K3RbCu2Sb2 (Pm)

This crystal was modelled from Rb2AgSb (Cmcm; itself a constructed crystal) by replacing 75% of the Rb by K in an ordered pattern, then replacing Ag by Cu.

Structure relaxed by PBEsol in our DFT code. Also run on that structure: the hybrid HSE06 (VASP). Relaxed separately: the machine-learned potential MACE-MPA-0 and r2SCAN (our DFT code).

Computing times, on virtual CPUs of a shared AMD EPYC server
Method | k-points | One run
PBEsol (our DFT code) | 6×6×7 | 2.9 min on 1 CPU
r2SCAN (our DFT code) | 6×6×7 | 2.7 min on 1 CPU
HISS (our DFT code) | 6×6×7 | 3.1 min on 12 CPUs
HSE06 (VASP) | 4×4×4 | not given
MACE-MPA-0 | n/a | under 1 s on 1 CPU
One run is the wall time to compute the 8-atom cell from scratch, at fixed geometry with those k-points, plus any analysis of its bands, orbitals and charges, which differs between methods.

Spin-orbit coupling is left out of the properties listed below, though the crystal holds Sb.

Band gap (eV): PBEsol gives 1.03, HSE06 gives 1.74, r2SCAN gives 1.26
Formation energy (eV/atom): PBEsol gives −0.269, MACE-MPA-0 gives −0.310, r2SCAN gives −0.403
Volume per atom (Å³): PBEsol gives 32.26, MACE-MPA-0 gives 33.91, r2SCAN gives 33.40
Bulk modulus (GPa): MACE-MPA-0 gives 20, r2SCAN gives 19
Harmonic-mean electron mass (m_e): r2SCAN gives 0.406
Harmonic-mean hole mass (m_e): r2SCAN gives 1.72
Shear modulus (GPa): MACE-MPA-0 gives 9, r2SCAN gives 8
Debye temperature from elasticity (K): MACE-MPA-0 gives 164, r2SCAN gives 155

In PBEsol the gap is indirect.

At 0 K, PBEsol finds a vibration that is very soft or unstable, though r2SCAN finds no imaginary vibration at the zone centre.

The crystal is monoclinic (Pm). Its primitive cell in extended XYZ format, in Å:
8
Lattice="5.1777 -3.7615 0 5.4337 4.0925 0 0 0 6.1991" pbc="T T T"
K 6.943 -1.053 1.55
K 3.675 1.373 4.649
K 3.379 -1.102 1.55
Rb 7.241 1.416 4.649
Cu 5.163 -3.74 0.039
Cu 5.163 -3.74 3.061
Sb 5.282 2.146 1.55
Sb 5.344 -1.831 4.649